Relaxed point defects in Mo3Si4 (I4/mmm)

Each is one defect in a periodic cell, named by the atoms that it adds and removes. Nearby atoms may have rearranged, and its site needn't be the most stable one. Unless it was free, the lattice is the bulk crystal's, which may come from another functional.

One interstitial C atom (CMo30Si40), relaxed in r2SCAN with the lattice free:
71
Lattice="-9.5232 3.2224 0 1.5869 4.8325 9.4675 6.3474 19.3298 18.9351" pbc="T T T"
Si -1.595 1.677 1.295
Si -3.249 3.3 2.624
Mo -4.781 4.848 3.896
Mo -1.603 4.862 3.886
Mo 0.004 3.253 5.597
Mo -6.358 6.449 5.586
Mo -3.172 6.436 5.586
Si -1.6 4.827 6.819
Si -4.753 8.037 6.801
Si -1.58 8.045 6.787
Si -7.93 8.058 6.819
Si -3.172 6.44 8.175
Si -0.009 6.434 8.183
Si -6.352 9.65 8.175
Si -3.18 9.664 8.15
Mo -4.769 8.054 9.469
Mo -1.6 8.068 9.455
Mo 1.586 8.057 9.452
Mo -4.764 11.274 9.451
Si -0.019 9.67 10.744
Si -6.337 12.879 10.744
Si -6.346 9.679 10.764
Si -3.194 9.681 10.752
Si -3.162 12.869 10.752
Si 1.632 8.122 12.082
Si 1.535 11.206 12.082
Si -4.756 11.273 12.127
Si -1.6 11.276 12.127
Si -4.694 14.418 12.091
Mo 3.176 12.585 13.349
Mo -6.34 12.855 13.353
Mo -3.163 12.87 13.364
Mo 0.002 12.862 13.35
Mo -3.176 16.083 13.356
Mo -1.571 14.488 15.032
Mo 1.63 14.493 15.048
Mo 4.711 14.499 15.048
Mo 1.576 11.242 15.064
Mo -4.753 14.464 15.059
Si -3.186 16.097 16.245
Si 0.003 16.118 16.245
Si 3.172 12.85 16.292
Si 3.169 16.142 16.292
Si -3.19 19.337 16.254
Si 1.582 14.498 17.623
Si 4.758 14.494 17.623
Si -1.59 17.718 17.618
Si 1.582 17.732 17.642
Si 4.763 17.726 17.651
Mo -0.006 16.108 18.918
Mo 3.168 16.103 18.92
Mo -3.17 19.314 18.923
Mo 0 19.328 18.936
Mo 3.183 19.332 18.979
Mo 6.332 19.325 18.979
Si 1.577 17.703 20.231
Si 4.762 17.651 20.23
Si -1.582 20.921 20.236
Si 1.573 20.958 20.236
Si 0.006 19.323 21.611
Si 3.129 19.331 21.625
Si -3.138 22.549 21.625
Si -0.015 22.557 21.611
Mo 1.58 20.964 22.823
Mo 4.752 21.239 22.816
Mo -1.598 24.185 22.818
C 4.757 19.329 22.901
Mo -0.025 22.559 24.499
Mo 3.157 22.583 24.526
Si 1.57 24.177 25.736
Si -0.01 25.775 27.11
